Computed properties of Sr2Pd2Au2SiGe3 (C2)

Sr2Pd2Au2SiGe3 was derived from SrPdAuSi2 (I-4m2; itself a constructed crystal) by replacing 75% of the Si by Ge in an ordered pattern.

How was it computed?
Our DFT code relaxed the cell in r2SCAN, with our DFT code's soft PAW datasets, plane waves to 500 eV, Gaussian smearing of 0.1 eV. A copy was also relaxed with PBEsol (our DFT code) and the machine-learned potential PET-OMat-S.

Computing times, on virtual CPUs of a shared AMD EPYC server
Method | k-points | One run
r2SCAN (our DFT code) | 6×6×5 | 2.3 min on 1 CPU
PBEsol (our DFT code) | 6×6×5 | 90 s on 1 CPU
r2SCAN+SOC (our DFT code) | 6×6×5 | 3.2 min on 2 CPUs
PET-OMat-S | n/a | under 1 s on 1 CPU
One run is the wall time to compute the 10-atom cell from scratch, at fixed geometry with those k-points, plus any analysis of its bands, orbitals and charges, which differs between methods.

The density of states is a broadened average over interpolated bands, and can be 20% or more from the value at the Fermi level itself.

Where are the atoms?
The crystal is monoclinic (C2). Its primitive cell in extended XYZ format, in Å:
10
Lattice="-3.1469 -5.0764 -0.0023 3.1469 -5.0764 0.0023 0.0047 0 6.3305" pbc="T T T"
Ge 0.002 -1.281 3.165
Ge 0 -6.263 0
Ge 0.002 -8.869 3.165
Si 0 -3.779 0
Sr 0 -10.153 0
Sr 0.002 -5.083 3.165
Pd 1.531 -2.56 4.813
Pd -1.526 -2.56 1.517
Au -1.541 -2.57 4.806
Au 1.546 -2.57 1.525

What is known of its stability?
At 0 K, r2SCAN finds no imaginary vibration at the zone centre. Its r2SCAN energy of mixing from SrPdAuSi2 and SrPdAuGe2 in the I-4m2 structure is −4 meV/atom.

What does the calculation predict?
Formation energy (eV/atom): r2SCAN gives −0.630, PBEsol gives −0.643, PET-OMat-S gives −0.599
Volume per atom (Å³): r2SCAN gives 20.23, PBEsol gives 19.77, PET-OMat-S gives 20.78
Bulk modulus (GPa): PBEsol gives 89, PET-OMat-S gives 72
Density of states within 0.4 eV of E_F (states/eV per atom): r2SCAN gives 0.42, PBEsol gives 0.45

It has no band gap in r2SCAN. GAM in the program VASP disagrees on the formation energy, giving −0.343 eV/atom.